Relaxed crystal structures

AcAsO (Cmcm), relaxed in r2SCAN:
{"group": "Cmcm", "cell": {"a": 4.307, "b": 14.428, "c": 4.285}, "sites": [["Ac", "4c", 0, 0.1634, 0.25], ["As", "4c", 0, 0.458, 0.25], ["O", "4c", 0, 0.7473, 0.25]]}

AcAsO (P2221), relaxed in r2SCAN:
{"group": "P222_1", "cell": {"a": 6.099, "b": 7.92, "c": 6.111}, "sites": [["Ac", "2c", 0, 0.3458, 0.25], ["Ac", "2d", 0.5, 0.6599, 0.25], ["As", "2a", 0.759, 0, 0], ["As", "2c", 0, 0.8495, 0.25], ["O", "2b", 0.2614, 0.5, 0], ["O", "2b", 0.7457, 0.5, 0]]}
